Relaxed structures from a DFT study of these cases:
- the reaction Sn* + 4 F* + SiCl4(g) → Sn vacancy + SnF3Cl(g) + SiFCl3(g) at a top Sn atom (originally bonded to 6 F) on SnF4(001)
- the etch reaction SnF4(s) + HCl(g) → SnF3Cl(g) + HF(g) of bulk SnF4 (I4/mmm)
- the reaction Sn* + F* + SiCl4(g) → SnCl* + SiFCl3(g) at a top Sn atom (originally bonded to 6 F) on SnF4(001)
- the reaction Sn* + F* + HCl(g) → SnCl* + HF(g) at a top Sn atom (originally bonded to 6 F) on SnF4(001)
- the reaction Sn* + 4 F* + HCl(g) → Sn vacancy + SnF3Cl(g) + HF(g) at a top Sn atom (originally bonded to 6 F) on SnF4(001)
- the reaction SnCl* + 3 F* → Sn vacancy + SnF3Cl(g) at a top Sn atom (originally bonded to 6 F) on SnF4(001)
- the reaction Sn* + 4 F* → Sn vacancy + SnF4(g) at a top Sn atom (originally bonded to 6 F) on SnF4(001)
- a top Sn atom (originally bonded to 6 F) carrying 1 Cl (the surface has 1 F fewer) on SnF4(001)

They can include metastable forms and reference structures, such as a clean host or a free molecule. Learned potentials proposed many of the starting structures, and made any amorphous part.

A slab (116 F and 29 Sn atoms), relaxed in r2SCAN+rVV10 with the first 40 atoms held:
145
Lattice="12.8433 0 0 0.0001 12.8432 0 0 0 30" pbc="T T F"
F 6.421 -0.001 6
F 2.568 1.284 6
F 11.558 2.568 6
F 7.705 3.852 6
F 3.853 5.136 6
F 0 6.421 6
F 8.99 7.705 6
F 5.137 8.99 6
F 1.284 10.274 6
F 10.274 11.558 6
Sn 6.421 -0.001 7.871
F 4.495 0.642 7.851
F 10.916 0.641 7.852
Sn 2.568 1.284 7.872
F 0.641 1.926 7.852
F 7.064 1.926 7.851
Sn 11.558 2.568 7.872
F 3.21 3.21 7.852
F 9.632 3.211 7.852
Sn 7.705 3.852 7.872
F 5.779 4.495 7.852
F 12.201 4.494 7.852
Sn 3.852 5.137 7.872
F 1.926 5.779 7.852
F 8.348 5.779 7.852
Sn -0.001 6.421 7.871
F 4.495 7.063 7.851
F 10.916 7.063 7.852
Sn 8.99 7.705 7.872
F 0.642 8.347 7.852
F 7.063 8.348 7.852
Sn 5.137 8.989 7.872
F 3.21 9.632 7.852
F 9.633 9.632 7.852
Sn 1.284 10.274 7.872
F 5.779 10.916 7.852
F 12.201 10.916 7.852
Sn 10.274 11.558 7.872
F 1.927 12.2 7.852
F 8.348 12.2 7.852
F 0 0 9.732
F 6.421 0 9.759
F 2.584 1.279 9.762
F 8.95 1.324 9.836
F 5.188 2.574 9.848
F 11.55 2.576 9.759
F 1.282 3.871 9.779
F 7.706 3.856 9.763
F 3.86 5.141 9.76
F 10.261 5.124 9.846
F 12.842 6.42 9.761
F 2.579 7.716 9.845
F 8.982 7.701 9.76
F 5.135 8.986 9.763
F 11.56 8.97 9.777
F 1.294 10.266 9.759
F 7.651 10.265 9.848
F 3.896 11.521 9.84
F 10.258 11.562 9.762
F 6.421 6.425 9.877
Sn -0.001 -0.001 11.621
F 10.93 0.673 11.624
F 0.618 1.931 11.613
F 3.219 3.244 11.643
F 9.62 9.595 11.639
F 12.23 10.908 11.607
F 1.914 12.173 11.628
F 4.567 0.615 11.681
Sn 8.991 1.285 11.725
Sn 5.134 2.571 11.737
Sn 1.281 3.855 11.669
F 12.201 4.487 11.702
Sn 10.271 5.137 11.735
F 1.912 5.779 11.712
F 8.354 5.793 11.738
F 4.486 7.051 11.739
F 10.927 7.063 11.711
Sn 2.569 7.705 11.735
F 0.637 8.352 11.701
Sn 11.56 8.987 11.667
Sn 7.709 10.273 11.737
Sn 3.851 11.557 11.729
F 8.276 12.228 11.672
F 7.053 1.893 11.84
F 9.637 3.199 11.768
F 5.795 4.478 11.773
Sn 6.42 6.422 11.766
F 7.043 8.369 11.782
F 3.202 9.643 11.765
F 5.792 10.951 11.847
F 2.516 1.287 13.333
F 10.338 11.553 13.311
F 12.842 0 13.516
F 9.072 1.114 13.612
F 4.981 2.449 13.625
F 1.295 3.782 13.56
F 10.333 5.124 13.618
F 6.418 6.422 13.645
F 2.502 7.718 13.618
F 11.539 9.059 13.557
F 7.877 10.408 13.626
F 3.768 11.717 13.617
F 11.657 2.499 13.677
F 7.751 3.861 13.698
F 3.836 5.11 13.657
F 12.836 6.419 13.67
F 8.997 7.737 13.658
F 5.078 8.984 13.701
F 1.176 10.338 13.674
Sn 2.635 1.306 15.205
Sn 10.184 11.535 15.18
F 11.038 0.518 15.515
F 3.107 3.228 15.532
Sn 3.881 5.2 15.549
F 8.362 5.731 15.535
F 1.922 5.808 15.549
F 4.465 7.114 15.536
F 9.727 9.614 15.537
F 1.788 12.318 15.513
F 7.083 1.916 15.617
Sn 11.596 2.514 15.563
F 9.714 3.169 15.591
Sn 7.684 3.715 15.607
F 12.267 4.438 15.606
F 5.767 4.51 15.583
Sn 12.834 6.418 15.559
F 10.904 7.032 15.551
Sn 8.946 7.645 15.551
F 7.062 8.341 15.579
F 0.557 8.399 15.604
Sn 5.141 9.13 15.609
F 3.109 9.67 15.599
Sn 1.224 10.323 15.559
F 5.739 10.929 15.619
F 12.037 10.941 15.637
F 0.785 1.901 15.653
F 3.949 0.803 16.423
F 8.839 12.05 16.359
F 11.682 2.382 17.426
F 3.778 5.09 17.416
F 12.835 6.418 17.43
F 9.045 7.752 17.417
F 1.129 10.458 17.422
F 7.819 4.01 17.461
F 5.013 8.83 17.464

A slab (116 F and 29 Sn atoms), relaxed in r2SCAN+rVV10 with the first 40 atoms held:
145
Lattice="12.8433 0 0 0.0001 12.8432 0 0 0 30" pbc="T T F"
F 6.421 -0.001 6
F 2.568 1.284 6
F 11.558 2.568 6
F 7.705 3.852 6
F 3.853 5.136 6
F 0 6.421 6
F 8.99 7.705 6
F 5.137 8.99 6
F 1.284 10.274 6
F 10.274 11.558 6
Sn 6.421 -0.001 7.871
F 4.495 0.642 7.851
F 10.916 0.641 7.852
Sn 2.568 1.284 7.872
F 0.641 1.926 7.852
F 7.064 1.926 7.851
Sn 11.558 2.568 7.872
F 3.21 3.21 7.852
F 9.632 3.211 7.852
Sn 7.705 3.852 7.872
F 5.779 4.495 7.852
F 12.201 4.494 7.852
Sn 3.852 5.137 7.872
F 1.926 5.779 7.852
F 8.348 5.779 7.852
Sn -0.001 6.421 7.871
F 4.495 7.063 7.851
F 10.916 7.063 7.852
Sn 8.99 7.705 7.872
F 0.642 8.347 7.852
F 7.063 8.348 7.852
Sn 5.137 8.989 7.872
F 3.21 9.632 7.852
F 9.633 9.632 7.852
Sn 1.284 10.274 7.872
F 5.779 10.916 7.852
F 12.201 10.916 7.852
Sn 10.274 11.558 7.872
F 1.927 12.2 7.852
F 8.348 12.2 7.852
F 0.04 0.011 9.805
F 6.417 0.004 9.759
F 2.579 1.287 9.763
F 8.96 1.317 9.843
F 11.558 2.57 9.761
F 1.286 3.843 9.839
F 7.699 3.851 9.763
F 3.856 5.129 9.76
F 10.261 5.119 9.841
F 6.437 6.414 9.805
F 12.84 6.416 9.761
F 2.551 7.697 9.787
F 8.993 7.698 9.76
F 5.132 9 9.762
F 11.565 8.97 9.778
F 1.287 10.274 9.76
F 7.7 10.273 9.773
F 3.847 11.6 9.843
F 10.271 11.561 9.762
F 5.154 2.537 9.896
F 10.927 0.66 11.639
F 4.491 7.05 11.644
F 9.619 9.601 11.642
F 12.235 10.899 11.623
Sn 8.995 1.283 11.733
F 0.646 1.916 11.738
F 3.213 3.226 11.732
Sn 1.284 3.848 11.729
F 5.789 4.501 11.727
F 12.198 4.484 11.709
Sn 10.274 5.133 11.731
F 1.929 5.785 11.714
F 8.351 5.791 11.727
Sn 6.425 6.418 11.695
F 10.925 7.065 11.701
Sn 2.57 7.701 11.677
F 0.641 8.335 11.711
F 7.077 8.355 11.665
Sn 11.562 8.985 11.667
F 3.167 9.644 11.651
Sn 7.71 10.272 11.663
F 5.802 10.969 11.689
Sn 3.85 11.557 11.732
F 8.289 12.213 11.667
Sn 0.003 12.841 11.695
F 4.544 0.616 11.83
F 7.057 1.875 11.83
Sn 5.137 2.572 11.785
F 9.616 3.207 11.764
F 1.932 12.206 11.761
F 10.25 11.506 13.337
F 5.148 9.024 13.384
F 9.046 1.104 13.619
F 11.544 2.518 13.645
F 1.284 3.904 13.612
F 10.32 5.175 13.613
F 6.376 6.522 13.58
F 2.635 7.768 13.569
F 8.967 7.768 13.613
F 11.534 9.052 13.558
F 7.688 10.349 13.568
F 3.906 11.411 13.622
F 12.732 12.746 13.579
F 2.537 1.272 13.688
F 5.107 2.637 13.661
F 7.739 3.897 13.697
F 3.883 5.274 13.724
F 0.009 6.443 13.668
F 1.203 10.279 13.69
Sn 10.22 11.545 15.213
Sn 5.094 9.036 15.259
F 0.677 1.906 15.461
Sn 11.615 2.514 15.541
F 8.345 5.771 15.495
Sn 8.948 7.66 15.501
F 6.98 8.336 15.49
F 9.701 9.615 15.49
F 11.007 0.511 15.555
Sn 2.681 1.25 15.599
F 9.719 3.203 15.566
F 3.186 3.272 15.612
Sn 7.706 3.726 15.605
F 12.244 4.463 15.588
F 5.806 4.606 15.628
Sn 3.879 5.148 15.61
F 1.957 5.872 15.586
Sn 12.832 6.4 15.557
F 10.893 7.056 15.569
F 0.559 8.366 15.558
F 3.153 9.521 15.571
Sn 1.226 10.281 15.577
F 1.796 12.185 15.596
F 4.429 0.532 15.661
F 7.113 1.931 15.661
F 4.524 7.209 15.729
F 12.04 10.897 15.712
F 8.805 11.99 16.344
F 5.539 10.376 16.475
F 2.34 1.373 17.449
F 11.616 2.427 17.411
F 7.847 4.082 17.45
F 12.824 6.434 17.429
F 8.898 7.824 17.364
F 1.219 10.216 17.446
F 3.844 5.281 17.476

A slab (116 F and 29 Sn atoms), relaxed in r2SCAN+rVV10 with the first 40 atoms held:
145
Lattice="12.8433 0 0 0.0001 12.8432 0 0 0 30" pbc="T T F"
F 6.421 -0.001 6
F 2.568 1.284 6
F 11.558 2.568 6
F 7.705 3.852 6
F 3.853 5.136 6
F 0 6.421 6
F 8.99 7.705 6
F 5.137 8.99 6
F 1.284 10.274 6
F 10.274 11.558 6
Sn 6.421 -0.001 7.871
F 4.495 0.642 7.851
F 10.916 0.641 7.852
Sn 2.568 1.284 7.872
F 0.641 1.926 7.852
F 7.064 1.926 7.851
Sn 11.558 2.568 7.872
F 3.21 3.21 7.852
F 9.632 3.211 7.852
Sn 7.705 3.852 7.872
F 5.779 4.495 7.852
F 12.201 4.494 7.852
Sn 3.852 5.137 7.872
F 1.926 5.779 7.852
F 8.348 5.779 7.852
Sn -0.001 6.421 7.871
F 4.495 7.063 7.851
F 10.916 7.063 7.852
Sn 8.99 7.705 7.872
F 0.642 8.347 7.852
F 7.063 8.348 7.852
Sn 5.137 8.989 7.872
F 3.21 9.632 7.852
F 9.633 9.632 7.852
Sn 1.284 10.274 7.872
F 5.779 10.916 7.852
F 12.201 10.916 7.852
Sn 10.274 11.558 7.872
F 1.927 12.2 7.852
F 8.348 12.2 7.852
F 7.688 10.252 9.746
F 0.051 0.02 9.811
F 6.409 0.011 9.758
F 2.577 1.295 9.764
F 8.963 1.336 9.821
F 11.554 2.577 9.76
F 7.696 3.852 9.762
F 3.86 5.124 9.761
F 10.261 5.102 9.836
F -0.001 6.408 9.761
F 6.422 6.408 9.811
F 2.56 7.698 9.795
F 8.989 7.684 9.76
F 5.13 8.998 9.763
F 11.574 8.97 9.765
F 1.298 10.274 9.759
F 10.279 11.565 9.763
F 5.163 2.546 9.912
F 1.281 3.838 9.862
F 3.839 11.602 9.858
F 10.942 0.709 11.631
F 9.615 9.576 11.606
Sn 7.713 10.27 11.637
F 12.269 10.89 11.598
F 8.296 12.204 11.574
Sn 9 1.269 11.711
F 12.179 4.461 11.748
Sn 10.27 5.133 11.724
F 1.939 5.78 11.717
F 8.336 5.769 11.726
Sn 6.42 6.423 11.7
F 4.492 7.05 11.664
F 10.936 7.059 11.673
Sn 2.568 7.701 11.685
F 0.642 8.327 11.709
F 7.075 8.355 11.67
Sn 11.564 8.985 11.655
F 3.175 9.645 11.67
F 5.804 10.973 11.687
Sn 3.852 11.555 11.747
Sn 0.006 12.838 11.7
F 4.525 0.624 11.838
F 0.586 1.935 11.768
Sn 5.138 2.57 11.8
F 3.216 3.222 11.756
F 9.576 3.207 11.78
Sn 1.283 3.847 11.752
F 5.83 4.486 11.775
F 1.94 12.237 11.785
F 7.073 1.884 11.854
F 10.309 11.467 13.242
F 5.171 9.054 13.431
F 11.546 9.033 13.542
F 7.722 10.392 13.534
F 9.031 0.925 13.582
F 1.289 3.926 13.627
F 10.242 5.266 13.601
F 6.413 6.52 13.587
F 2.644 7.757 13.573
F 8.99 7.792 13.643
F 3.924 11.45 13.638
F 12.659 12.759 13.581
F 2.346 1.351 13.75
F 5.135 2.585 13.678
F 3.969 5.245 13.747
F 0.035 6.406 13.709
F 1.235 10.321 13.677
F 11.171 2.71 13.874
F 7.878 3.769 13.906
Sn 10.264 11.697 15.109
Sn 5.117 9.063 15.308
F 0.38 1.987 15.509
Sn 9.042 7.828 15.53
F 0.581 8.382 15.51
F 7.059 8.51 15.501
F 9.749 9.75 15.462
F 5.926 4.443 15.617
Sn 4.006 5.121 15.632
F 2.09 5.951 15.649
Sn 0.075 6.393 15.601
F 10.937 7.087 15.58
F 3.156 9.525 15.551
Sn 1.217 10.302 15.567
F 12.042 10.923 15.645
F 1.697 12.231 15.632
F 11.092 0.545 15.671
Sn 2.374 1.379 15.668
F 3.081 3.352 15.665
F 12.499 4.437 15.71
F 8.102 6.035 15.673
F 4.645 7.199 15.736
F 4.162 0.738 15.789
F 9.145 2.253 15.819
Sn 11.286 2.708 15.766
Sn 8.059 3.99 15.778
F 10.043 4.43 16.034
F 8.713 12.095 16.078
F 5.471 10.358 16.603
F 9.018 7.979 17.396
F 1.217 10.202 17.435
F 2.017 1.501 17.516
F 4.059 5.269 17.495
F 0.036 6.542 17.467
F 11.396 2.528 17.623
F 7.622 3.83 17.588

A slab (116 F and 29 Sn atoms), relaxed in r2SCAN+rVV10 with the first 40 atoms held:
145
Lattice="12.8433 0 0 0.0001 12.8432 0 0 0 30" pbc="T T F"
F 6.421 -0.001 6
F 2.568 1.284 6
F 11.558 2.568 6
F 7.705 3.852 6
F 3.853 5.136 6
F 0 6.421 6
F 8.99 7.705 6
F 5.137 8.99 6
F 1.284 10.274 6
F 10.274 11.558 6
Sn 6.421 -0.001 7.871
F 4.495 0.642 7.851
F 10.916 0.641 7.852
Sn 2.568 1.284 7.872
F 0.641 1.926 7.852
F 7.064 1.926 7.851
Sn 11.558 2.568 7.872
F 3.21 3.21 7.852
F 9.632 3.211 7.852
Sn 7.705 3.852 7.872
F 5.779 4.495 7.852
F 12.201 4.494 7.852
Sn 3.852 5.137 7.872
F 1.926 5.779 7.852
F 8.348 5.779 7.852
Sn -0.001 6.421 7.871
F 4.495 7.063 7.851
F 10.916 7.063 7.852
Sn 8.99 7.705 7.872
F 0.642 8.347 7.852
F 7.063 8.348 7.852
Sn 5.137 8.989 7.872
F 3.21 9.632 7.852
F 9.633 9.632 7.852
Sn 1.284 10.274 7.872
F 5.779 10.916 7.852
F 12.201 10.916 7.852
Sn 10.274 11.558 7.872
F 1.927 12.2 7.852
F 8.348 12.2 7.852
F 6.434 0.002 9.76
F 12.803 0.05 9.803
F 2.572 1.293 9.76
F 11.56 2.576 9.762
F 7.704 3.838 9.762
F 3.852 5.122 9.761
F 10.286 5.148 9.793
F 6.406 6.437 9.802
F 12.84 6.401 9.758
F 2.595 7.674 9.767
F 8.978 7.719 9.761
F 5.156 8.995 9.76
F 11.521 8.982 9.771
F 1.287 10.281 9.762
F 3.932 11.595 9.84
F 10.25 11.561 9.76
F 9.017 1.246 9.866
F 5.112 2.516 9.86
F 1.292 3.831 9.853
F 7.674 10.316 9.907
F 8.356 5.806 11.649
F 0.615 8.272 11.561
F 3.284 9.605 11.587
F 12.122 10.947 11.59
F 1.949 12.272 11.575
F 7.048 1.853 11.716
Sn 5.138 2.564 11.748
F 9.671 3.21 11.672
Sn 1.286 3.851 11.741
F 5.766 4.496 11.66
F 12.209 4.529 11.719
Sn 10.277 5.148 11.683
F 1.953 5.776 11.709
Sn 6.416 6.423 11.692
F 4.487 7.052 11.725
F 10.899 7.079 11.712
Sn 2.567 7.706 11.657
F 7.036 8.354 11.734
Sn 11.56 8.997 11.661
F 9.631 9.615 11.739
Sn 3.842 11.552 11.728
Sn 0.006 12.84 11.692
F 10.934 0.651 11.812
Sn 9.003 1.291 11.755
F 0.613 1.928 11.763
F 3.207 3.176 11.763
Sn 7.703 10.275 11.794
F 8.347 12.213 11.846
F 4.536 0.613 11.87
F 5.788 11.006 11.879
F 1.237 10.214 13.118
F 7.735 3.852 13.419
F 2.487 7.818 13.546
F 8.941 1.402 13.644
F 5.26 2.623 13.633
F 1.279 3.919 13.623
F 3.883 5.14 13.649
F 10.231 5.145 13.574
F 6.482 6.363 13.579
F 11.66 9.022 13.551
F 3.547 11.442 13.605
F 0.145 12.654 13.579
F 2.515 1.286 13.723
F 11.59 2.622 13.683
F 0.022 6.514 13.655
F 8.978 7.651 13.731
F 5.057 8.996 13.683
F 7.748 10.222 13.672
F 10.423 11.547 13.755
Sn 1.301 10.394 14.985
Sn 7.769 3.862 15.295
F 4.49 7.138 15.447
F 9.705 3.363 15.541
F 5.905 4.607 15.532
Sn 3.916 5.217 15.541
Sn 0.049 6.537 15.541
F 0.679 8.548 15.53
F 4.511 0.705 15.623
F 11.059 0.697 15.591
Sn 2.722 1.309 15.624
F 0.718 1.981 15.556
Sn 11.665 2.627 15.575
F 3.221 3.315 15.614
F 12.275 4.596 15.598
F 1.977 5.897 15.573
F 10.931 7.089 15.57
Sn 8.986 7.752 15.616
Sn 5.139 9.129 15.589
F 9.71 9.627 15.64
F 3.009 9.687 15.635
F 5.692 10.93 15.635
F 12.363 10.894 15.588
Sn 10.211 11.651 15.646
F 8.367 5.705 15.721
F 7.046 8.292 15.651
F 1.88 12.13 15.689
F 8.444 12.3 15.74
F 7.353 2.61 16.61
F 11.558 2.709 17.442
F 3.999 5.235 17.411
F 0.079 6.663 17.406
F 4.899 8.822 17.432
F 2.389 1.31 17.476
F 9.022 7.632 17.482
F 10.669 11.489 17.463

A slab (116 F and 29 Sn atoms), relaxed in r2SCAN+rVV10 with the first 40 atoms held:
145
Lattice="12.8433 0 0 0.0001 12.8432 0 0 0 30" pbc="T T F"
F 6.421 -0.001 6
F 2.568 1.284 6
F 11.558 2.568 6
F 7.705 3.852 6
F 3.853 5.136 6
F 0 6.421 6
F 8.99 7.705 6
F 5.137 8.99 6
F 1.284 10.274 6
F 10.274 11.558 6
Sn 6.421 -0.001 7.871
F 4.495 0.642 7.851
F 10.916 0.641 7.852
Sn 2.568 1.284 7.872
F 0.641 1.926 7.852
F 7.064 1.926 7.851
Sn 11.558 2.568 7.872
F 3.21 3.21 7.852
F 9.632 3.211 7.852
Sn 7.705 3.852 7.872
F 5.779 4.495 7.852
F 12.201 4.494 7.852
Sn 3.852 5.137 7.872
F 1.926 5.779 7.852
F 8.348 5.779 7.852
Sn -0.001 6.421 7.871
F 4.495 7.063 7.851
F 10.916 7.063 7.852
Sn 8.99 7.705 7.872
F 0.642 8.347 7.852
F 7.063 8.348 7.852
Sn 5.137 8.989 7.872
F 3.21 9.632 7.852
F 9.633 9.632 7.852
Sn 1.284 10.274 7.872
F 5.779 10.916 7.852
F 12.201 10.916 7.852
Sn 10.274 11.558 7.872
F 1.927 12.2 7.852
F 8.348 12.2 7.852
F 6.422 6.421 9.731
F 6.421 0 9.758
F 8.998 1.231 9.848
F 2.564 1.285 9.763
F 5.097 2.526 9.839
F 11.563 2.561 9.761
F 1.297 3.84 9.846
F 7.701 3.836 9.762
F 3.844 5.127 9.759
F 10.294 5.138 9.778
F 0 6.421 9.761
F 2.549 7.705 9.777
F 8.998 7.715 9.759
F 5.141 9.005 9.762
F 11.546 9.003 9.846
F 1.279 10.282 9.76
F 7.745 10.316 9.838
F 3.844 11.612 9.849
F 10.278 11.557 9.763
F 0.001 0 9.878
F 9.668 3.2 11.642
F 5.75 4.508 11.626
F 8.354 5.805 11.61
Sn 6.421 6.421 11.62
F 4.488 7.035 11.607
F 7.095 8.334 11.625
F 3.174 9.643 11.64
Sn 8.992 1.287 11.738
F 0.628 1.934 11.74
F 7.038 1.855 11.675
Sn 5.136 2.57 11.728
Sn 1.284 3.85 11.735
F 12.201 4.508 11.712
Sn 10.277 5.139 11.668
F 1.932 5.782 11.7
F 10.91 7.062 11.701
Sn 2.566 7.704 11.667
F 0.641 8.335 11.711
Sn 11.559 8.992 11.735
Sn 7.707 10.273 11.727
F 12.216 10.909 11.74
F 5.806 10.988 11.674
Sn 3.852 11.555 11.738
Sn 0 0 11.767
F 4.53 0.63 11.847
F 10.897 0.622 11.778
F 3.222 3.217 11.767
F 9.621 9.627 11.769
F 1.947 12.221 11.78
F 8.313 12.212 11.844
F 7.711 3.912 13.322
F 5.132 8.927 13.314
F 6.421 6.421 13.515
F 0 0.001 13.646
F 8.862 1.446 13.626
F 5.304 2.652 13.615
F 1.296 3.917 13.618
F 10.204 5.124 13.558
F 2.638 7.721 13.557
F 11.547 8.928 13.618
F 7.535 10.192 13.615
F 3.985 11.39 13.626
F 2.562 1.34 13.702
F 11.527 2.581 13.657
F 3.918 5.24 13.674
F -0.001 6.424 13.669
F 8.923 7.606 13.676
F 1.317 10.264 13.657
F 10.281 11.508 13.702
Sn 7.726 3.776 15.193
Sn 5.115 9.074 15.184
F 0.69 1.952 15.535
F 9.647 3.31 15.534
F 12.228 4.494 15.548
F 5.899 4.628 15.513
F 6.942 8.222 15.514
F 0.613 8.354 15.55
F 3.195 9.533 15.534
Sn 1.225 10.313 15.55
F 12.154 10.896 15.533
F 10.93 0.648 15.585
F 4.505 0.675 15.624
Sn 2.706 1.276 15.611
Sn 11.619 2.535 15.55
F 3.251 3.307 15.599
Sn 3.903 5.191 15.56
F 8.322 5.628 15.644
F 1.979 5.858 15.604
Sn 12.842 6.424 15.559
F 10.862 6.991 15.605
F 4.521 7.221 15.639
Sn 8.937 7.659 15.561
F 9.592 9.543 15.597
Sn 10.139 11.572 15.611
F 1.916 12.199 15.582
F 8.341 12.174 15.628
F 7.216 2.451 16.395
F 5.625 10.41 16.375
F 11.509 2.639 17.416
F 4.037 5.285 17.423
F -0.001 6.423 17.43
F 8.804 7.566 17.424
F 1.335 10.212 17.416
F 2.405 1.407 17.465
F 10.444 11.438 17.464
